Relaxed crystal structures

YbSn (P4/mmm), relaxed in PBEsol:
{"group": "P4/mmm", "cell": {"a": 3.407, "c": 4.375}, "sites": [["Yb", "1a", 0, 0, 0], ["Sn", "1d", 0.5, 0.5, 0.5]]}

NaPt (P4/mmm), relaxed in r2SCAN:
{"group": "P4/mmm", "cell": {"a": 2.747, "c": 4.519}, "sites": [["Na", "1a", 0, 0, 0], ["Pt", "1d", 0.5, 0.5, 0.5]]}
